Relaxed surfaces of Hf4BN3 (R-3m)

Miller indices refer to the conventional cell with roughly a = 3.2 Å, c = 31.8 Å. A slab's termination, or an adsorbate's site, needn't be the most stable one. Unless it was free, the lattice is the bulk crystal's, which may come from another functional.

A (01-18) slab (5 B, 20 Hf and 15 N atoms), relaxed in r2SCAN:
40
Lattice="3.2554 0 0 0 13.0197 0 0 0 24.3356" pbc="T T F"
B 0 9.814 7.34
N 0 6.336 7.54
N 0 0.124 7.601
N 0 3.245 7.627
Hf 1.628 8.054 7.56
Hf 1.628 4.832 7.72
Hf 1.628 11.509 7.66
Hf 1.628 1.64 7.788
N 1.628 4.803 9.799
B 1.628 8.134 9.796
Hf 0 9.76 9.842
Hf 0 0.051 9.898
N 1.628 1.632 9.936
Hf 0 6.49 9.891
N 1.628 11.472 9.863
Hf 0 3.194 9.953
N 0 9.853 12.109
Hf 1.628 1.606 12.182
N 0 3.163 12.227
Hf 1.628 4.852 12.182
B 0 6.508 12.168
Hf 1.628 8.165 12.154
Hf 1.628 11.41 12.154
N 0 13.018 12.168
Hf 0 6.526 14.445
Hf 0 9.822 14.383
N 1.628 11.384 14.4
Hf 0 12.966 14.438
N 1.628 1.545 14.473
Hf 0 3.256 14.494
B 1.628 4.882 14.539
N 1.628 8.213 14.537
Hf 1.628 11.376 16.548
Hf 1.628 8.184 16.616
Hf 1.628 1.507 16.675
N 0 9.772 16.708
N 0 12.892 16.734
Hf 1.628 4.962 16.776
N 0 6.68 16.796
B 0 3.202 16.996

A (0 1 -1 11) slab (6 B, 24 Hf and 18 N atoms), relaxed in r2SCAN with the first 18 atoms held:
48
Lattice="3.2554 0 0 1.6277 14.8274 0 0 0 26.812" pbc="T T F"
Hf 1.628 11.624 11.227
N 3.255 13.295 11.542
Hf 3.255 0.019 11.74
N 1.628 1.604 11.97
Hf 3.255 3.188 12.2
N 1.628 4.739 12.397
Hf 3.255 6.411 12.712
B 1.628 8.035 12.98
Hf 3.255 9.658 13.249
N 1.628 11.33 13.563
Hf 3.255 12.881 13.761
N 1.628 14.466 13.991
Hf 1.628 1.223 14.221
N 3.255 2.774 14.419
Hf 1.628 4.445 14.733
B 3.255 6.069 15.002
Hf 1.628 7.693 15.27
N 3.255 9.365 15.584
N 1.628 2.695 7.674
Hf 3.255 3.914 7.835
N 1.628 5.622 8.001
Hf 3.255 7.138 8.314
N 1.628 8.643 8.386
Hf 3.255 10.308 8.698
B 1.628 12.044 8.75
Hf 3.255 13.625 9.32
N 3.255 0.403 9.533
Hf 1.628 1.902 9.594
N 3.255 3.573 9.943
Hf 1.628 5.179 10.257
N 3.255 6.742 10.365
Hf 1.628 8.401 10.734
B 3.255 10.03 10.923
Hf 1.628 10.939 15.713
N 3.255 12.488 15.973
Hf 1.628 14.078 16.205
N 1.628 0.801 16.454
Hf 3.255 2.471 16.751
B 1.628 4.109 17.131
Hf 3.255 5.818 17.295
N 1.628 7.506 17.549
Hf 3.255 9.012 17.653
N 1.628 10.543 18.004
Hf 3.255 12.15 18.088
N 1.628 13.603 18.473
Hf 1.628 0.357 18.605
B 3.255 1.963 19.159
Hf 1.628 3.508 19.31

A (0 1 -1 11) slab (12 B, 48 Hf and 36 N atoms), relaxed in r2SCAN:
96
Lattice="6.5107 0 0 1.6277 14.8274 0 0 0 27.1267" pbc="T T F"
N 6.51 11.705 7.667
Hf 1.576 13.032 7.882
Hf 4.933 13.03 7.883
N 3.255 14.574 7.958
N 6.511 14.569 8.004
Hf 3.248 1.385 8.264
Hf 6.518 1.386 8.259
B 1.627 3.135 8.33
B 4.883 3.135 8.316
Hf 3.256 4.738 8.898
Hf 6.51 4.739 8.891
N 1.628 6.352 9.097
N 4.883 6.352 9.099
Hf 3.255 7.813 9.472
Hf 6.511 7.815 9.484
N 1.64 9.401 9.59
N 4.87 9.4 9.591
Hf 6.51 10.943 9.586
Hf 3.255 10.912 9.769
N 1.618 12.57 9.918
N 4.892 12.57 9.922
Hf 3.255 14.261 10.287
Hf 6.51 14.275 10.31
B 3.254 1.08 10.483
B 6.512 1.079 10.48
Hf 1.628 2.678 10.779
Hf 4.883 2.679 10.783
N 3.255 4.362 11.061
N 6.51 4.367 11.057
Hf 1.626 5.916 11.355
Hf 4.884 5.916 11.356
N 3.256 7.513 11.576
N 6.511 7.502 11.591
Hf 1.616 9.086 11.869
Hf 4.895 9.087 11.87
N 3.257 10.649 11.944
N 6.51 10.634 11.948
Hf 1.622 12.278 12.274
Hf 4.889 12.278 12.272
B 3.255 13.919 12.541
B 6.511 13.921 12.555
Hf 3.255 0.723 12.809
Hf 6.51 0.722 12.792
N 1.627 2.398 13.039
N 4.885 2.398 13.037
Hf 6.51 3.94 13.318
Hf 3.256 3.953 13.298
N 1.626 5.534 13.563
N 4.885 5.535 13.564
Hf 3.255 7.116 13.829
Hf 6.511 7.129 13.809
N 1.626 8.671 14.09
N 4.884 8.671 14.088
Hf 3.256 10.346 14.318
Hf 6.511 10.347 14.334
B 1.627 11.975 14.572
B 4.883 11.977 14.586
Hf 3.249 13.619 14.855
Hf 6.517 13.618 14.852
N 3.254 0.42 15.183
N 6.512 0.435 15.179
Hf 1.616 1.982 15.257
Hf 4.894 1.984 15.258
N 6.511 3.567 15.536
N 3.255 3.556 15.551
Hf 1.627 5.153 15.771
Hf 4.884 5.153 15.772
N 3.256 6.707 16.066
N 6.511 6.702 16.07
Hf 1.628 8.39 16.344
Hf 4.883 8.391 16.348
B 3.257 9.99 16.644
B 6.509 9.991 16.647
Hf 1.628 11.622 16.817
Hf 4.883 11.636 16.84
N 3.246 13.326 17.205
N 6.521 13.327 17.209
Hf 3.255 0.157 17.358
Hf 6.511 0.126 17.541
N 1.641 1.669 17.536
N 4.871 1.669 17.537
Hf 6.51 3.254 17.642
Hf 3.256 3.256 17.655
N 1.628 4.717 18.028
N 4.883 4.717 18.03
Hf 3.255 6.331 18.229
Hf 6.511 6.33 18.236
B 1.628 7.934 18.811
B 4.884 7.934 18.797
Hf 3.263 9.684 18.862
Hf 6.503 9.683 18.867
N 1.628 11.328 19.123
N 4.884 11.323 19.169
Hf 3.206 12.866 19.244
Hf 6.562 12.865 19.244
N 1.629 14.191 19.46

A (0 1 -1 14) slab (6 B, 24 Hf and 18 N atoms), relaxed in r2SCAN:
48
Lattice="3.2554 0 0 0 16.914 0 0 0 25.4573" pbc="T T F"
Hf 0 8.351 7.793
N 0 15.363 7.775
B 1.628 9.87 8.135
Hf 1.628 16.557 8.079
N 0 1.271 8.467
Hf 1.628 2.732 8.944
Hf 0 11.376 8.89
N 0 4.203 9.158
N 1.628 12.9 9.305
Hf 1.628 5.826 9.537
Hf 0 14.355 9.583
B 0 7.512 9.876
N 1.628 15.99 10.135
Hf 1.628 9.08 10.468
Hf 0 0.586 10.692
N 1.628 2.115 10.947
N 0 10.738 10.942
Hf 0 3.725 11.462
Hf 1.628 12.26 11.483
B 1.628 5.332 11.755
N 0 13.821 11.803
Hf 0 6.911 12.207
Hf 1.628 15.285 12.375
N 1.628 8.549 12.678
N 0 16.813 12.78
Hf 0 10.077 13.082
Hf 1.628 1.537 13.25
B 0 3.116 13.702
N 1.628 11.541 13.655
Hf 1.628 4.723 13.995
Hf 0 13.102 13.974
N 0 6.333 14.51
N 1.628 14.624 14.515
Hf 1.628 7.862 14.765
Hf 0 16.282 14.989
N 0 9.372 15.323
B 1.628 0.936 15.581
Hf 0 2.622 15.921
Hf 1.628 11.007 15.874
N 0 12.462 16.153
N 1.628 4.245 16.3
Hf 0 5.716 16.513
Hf 1.628 13.986 16.567
N 1.628 7.177 16.99
B 0 15.492 17.322
Hf 0 8.805 17.379
Hf 1.628 0.097 17.664
N 1.628 9.999 17.683

A (01-15) slab (8 B, 32 Hf and 24 N atoms), relaxed in r2SCAN:
64
Lattice="6.5107 0 0 1.6277 11.6221 0 0 0 25.3142" pbc="T T F"
N 4.883 2.645 7.745
Hf 3.307 1.369 8.035
Hf 6.459 1.368 8.035
N 3.255 11.482 8.249
N 6.511 11.468 8.243
B 3.254 8.223 8.582
B 6.512 8.224 8.586
Hf 1.633 9.895 8.59
Hf 4.877 9.896 8.59
Hf 1.628 6.575 9.139
Hf 4.881 6.592 9.134
N 3.239 4.946 9.424
N 6.528 4.946 9.426
Hf 4.883 3.536 9.627
Hf 1.627 3.523 9.79
N 3.259 1.839 10.101
N 6.507 1.838 10.102
Hf 1.629 0.224 10.476
Hf 4.882 0.243 10.487
N 1.63 10.321 10.74
N 4.88 10.319 10.741
Hf 3.255 8.66 11.062
Hf 6.511 8.669 11.078
B 1.627 7.063 11.332
B 4.884 7.065 11.329
Hf 3.262 5.459 11.709
Hf 6.503 5.459 11.709
N 1.627 3.792 11.975
N 4.883 3.781 11.966
Hf 3.271 2.258 12.326
Hf 6.495 2.26 12.327
N 1.626 0.692 12.623
N 4.884 0.672 12.691
Hf 1.644 10.726 12.988
Hf 4.867 10.728 12.988
N 3.255 9.205 13.348
N 6.511 9.194 13.339
Hf 1.635 7.527 13.605
Hf 4.876 7.527 13.605
B 3.255 5.921 13.985
B 6.512 5.923 13.982
Hf 1.628 4.317 14.237
Hf 4.883 4.326 14.253
N 3.258 2.667 14.574
N 6.508 2.665 14.574
Hf 1.628 1.121 14.827
Hf 4.882 1.14 14.838
N 1.631 11.148 15.212
N 4.879 11.147 15.213
Hf 6.511 9.463 15.524
Hf 3.256 9.45 15.687
N 1.611 8.04 15.888
N 4.899 8.04 15.89
Hf 3.257 6.395 16.18
Hf 6.511 6.411 16.175
Hf 3.261 3.09 16.724
Hf 6.506 3.091 16.724
B 1.627 4.762 16.728
B 4.884 4.763 16.732
N 1.627 1.518 17.071
N 4.883 1.504 17.066
Hf 1.68 11.618 17.28
Hf 4.832 11.617 17.279
N 3.255 10.341 17.57

A (0 1 -1 17) slab (7 B, 28 Hf and 21 N atoms), relaxed in r2SCAN with the first 21 atoms held:
56
Lattice="3.2554 0 0 1.6277 19.1889 0 0 0 26.8341" pbc="T T F"
Hf 3.255 4.702 11.525
N 3.255 11.592 11.702
Hf 3.255 18.482 11.879
N 1.628 6.27 12.185
Hf 1.628 13.092 12.261
B 3.255 0.824 12.483
Hf 3.255 7.744 12.705
N 3.255 14.567 12.78
Hf 1.628 2.355 13.087
N 1.628 9.245 13.264
Hf 1.628 16.135 13.44
N 3.255 3.922 13.747
Hf 3.255 10.745 13.823
B 3.255 17.666 14.045
Hf 1.628 5.397 14.267
N 1.628 12.22 14.342
Hf 3.255 0.008 14.649
N 3.255 6.898 14.825
Hf 3.255 13.788 15.002
N 1.628 1.575 15.309
Hf 1.628 8.398 15.384
N 3.255 13.571 7.721
Hf 1.628 14.722 8.148
N 3.255 16.336 8.662
Hf 1.627 4.177 8.806
B 3.255 5.668 9.268
N 1.628 11.068 9.253
Hf 3.255 12.28 9.334
Hf 1.628 17.747 9.281
N 3.256 19.186 9.691
Hf 1.627 7.097 10.126
N 1.628 13.976 10.152
Hf 3.255 1.565 10.295
N 3.255 8.594 10.66
B 1.628 3.187 10.819
Hf 3.255 15.461 10.795
Hf 1.628 10.058 11.014
N 1.628 16.937 11.222
Hf 3.256 3.063 15.741
B 1.628 15.33 15.701
N 3.255 9.843 15.938
Hf 3.255 16.949 16.219
N 1.628 4.543 16.399
Hf 1.628 11.387 16.535
N 1.627 18.517 16.835
Hf 3.255 6.109 17.077
Hf 1.628 0.765 17.246
B 3.255 12.92 17.232
N 1.628 7.533 17.461
Hf 1.628 14.398 17.737
N 3.255 2.173 17.879
Hf 3.255 9.042 17.978
Hf 1.628 3.786 18.395
N 3.255 4.953 18.793
B 1.628 10.476 18.834
Hf 3.256 11.954 19.3

A (0 1 -1 17) slab (14 B, 56 Hf and 42 N atoms), relaxed in r2SCAN:
112
Lattice="6.5107 0 0 1.6277 19.1889 0 0 0 25.9321" pbc="T T F"
Hf 6.511 15.97 7.645
Hf 3.255 15.969 7.651
N 6.511 8.991 7.762
B 1.628 17.442 8.133
B 4.883 17.443 8.132
Hf 1.578 10.246 8.218
Hf 4.933 10.246 8.218
N 1.629 3.728 8.278
N 4.882 3.728 8.279
N 3.255 11.729 8.604
N 6.511 11.719 8.638
Hf 3.255 4.88 8.675
Hf 6.51 4.871 8.686
Hf 3.255 18.868 9.026
Hf 6.51 18.869 9.024
Hf 1.635 13.282 9.148
Hf 4.875 13.282 9.148
N 1.641 6.465 9.247
N 4.87 6.465 9.247
Hf 6.511 7.923 9.528
N 3.256 1.158 9.586
N 6.51 1.159 9.585
B 3.256 14.933 9.646
B 6.511 14.934 9.64
Hf 3.255 7.887 9.707
Hf 1.628 2.573 10.004
Hf 4.883 2.574 10.006
N 1.617 9.427 10.15
N 4.895 9.427 10.15
Hf 1.628 16.438 10.38
Hf 4.884 16.438 10.379
N 3.255 4.163 10.687
N 6.511 4.153 10.693
Hf 3.255 11.018 10.82
Hf 6.511 11.022 10.842
N 3.255 18.04 11.011
N 6.511 18.043 11.009
B 1.629 12.575 11.315
B 4.881 12.575 11.314
Hf 1.616 5.647 11.378
Hf 4.893 5.647 11.378
Hf 3.254 0.308 11.687
Hf 6.511 0.311 11.688
N 3.255 7.11 11.76
N 6.51 7.098 11.765
Hf 3.256 14.108 11.905
Hf 6.511 14.111 11.89
N 1.628 1.842 12.152
N 4.881 1.842 12.153
Hf 1.621 8.656 12.409
Hf 4.89 8.657 12.409
N 1.627 15.681 12.546
N 4.883 15.681 12.546
Hf 3.256 3.249 12.862
Hf 6.511 3.26 12.855
B 3.255 10.212 12.966
B 6.511 10.212 12.966
Hf 3.255 17.175 13.071
Hf 6.511 17.164 13.077
N 1.628 4.744 13.386
N 4.884 4.743 13.387
Hf 1.621 11.768 13.523
Hf 4.889 11.768 13.523
N 1.629 18.583 13.779
N 4.883 18.583 13.78
Hf 3.255 6.317 14.027
Hf 6.51 6.314 14.042
Hf 1.629 0.927 14.245
Hf 4.883 0.924 14.244
N 3.256 13.314 14.172
N 6.511 13.326 14.167
B 1.63 7.849 14.618
B 4.881 7.849 14.617
Hf 1.618 14.777 14.554
Hf 4.894 14.778 14.555
N 3.256 2.385 14.922
N 6.511 2.381 14.923
Hf 3.255 9.406 15.112
Hf 6.511 9.403 15.09
N 3.256 16.262 15.245
N 6.511 16.271 15.239
Hf 1.627 3.987 15.553
Hf 4.883 3.986 15.553
N 1.616 10.998 15.782
N 4.894 10.998 15.782
Hf 1.628 17.851 15.926
Hf 4.883 17.851 15.928
Hf 3.256 12.537 16.225
N 1.627 0.078 16.346
N 4.883 0.077 16.348
B 3.255 5.492 16.287
B 6.511 5.49 16.293
Hf 6.511 12.502 16.404
N 1.641 13.96 16.686
N 4.869 13.96 16.685
Hf 1.636 7.143 16.784
Hf 4.875 7.143 16.784
Hf 3.256 1.557 16.906
Hf 6.511 1.555 16.908
Hf 6.511 15.553 17.246
N 3.255 8.696 17.328
N 6.51 8.706 17.294
Hf 3.255 15.545 17.257
Hf 1.578 10.179 17.714
Hf 4.933 10.179 17.715
N 1.629 16.697 17.654
N 4.882 16.697 17.654
B 1.627 2.982 17.8
B 4.883 2.982 17.799
N 6.511 11.434 18.17
Hf 3.255 4.456 18.281
Hf 6.511 4.455 18.288

A (0 1 -1 20) slab (8 B, 32 Hf and 24 N atoms), relaxed in r2SCAN:
64
Lattice="3.2554 0 0 0 21.5926 0 0 0 26.1592" pbc="T T F"
Hf 0 10.054 7.49
Hf 1.628 4.359 7.7
N 0 5.716 8.134
B 1.628 11.491 8.084
N 1.628 0.55 8.482
N 0 16.938 8.64
Hf 0 1.738 8.79
Hf 1.628 7.297 8.809
Hf 0 12.846 9.081
Hf 1.628 18.06 9.121
B 0 8.882 9.411
N 1.628 3.385 9.497
N 1.628 14.282 9.749
N 0 19.577 9.82
Hf 1.628 21.059 10.217
Hf 0 4.87 10.313
Hf 1.628 10.324 10.252
Hf 0 15.663 10.271
N 0 0.891 10.899
B 1.628 6.399 10.906
N 0 11.88 11.001
N 1.628 17.199 11.073
Hf 0 7.886 11.582
Hf 1.628 2.416 11.658
Hf 1.628 13.28 11.782
Hf 0 18.648 11.868
B 0 3.907 12.377
N 1.628 9.405 12.37
N 0 14.778 12.359
N 1.628 20.046 12.371
Hf 1.628 5.427 13.047
Hf 0 10.852 12.987
Hf 0 21.556 13.113
Hf 1.628 16.131 13.172
B 1.628 1.484 13.782
N 0 6.937 13.789
N 1.628 12.205 13.8
N 0 17.579 13.789
Hf 1.628 8.335 14.291
Hf 0 13.703 14.377
Hf 0 2.974 14.501
Hf 1.628 19.097 14.577
N 0 9.784 15.087
N 1.628 15.103 15.158
N 1.628 4.499 15.26
B 0 20.584 15.253
Hf 1.628 0.52 15.847
Hf 0 5.924 15.942
Hf 1.628 11.32 15.889
Hf 0 16.659 15.907
N 1.628 7.406 16.339
N 0 12.701 16.41
N 0 2.006 16.662
B 1.628 18.101 16.749
Hf 0 8.924 17.038
Hf 1.628 14.137 17.078
Hf 0 19.686 17.35
Hf 1.628 3.652 17.369
N 1.628 10.046 17.52
N 0 4.84 17.677
N 1.628 21.267 18.026
B 0 15.493 18.075
Hf 0 1.031 18.459
Hf 1.628 16.929 18.669
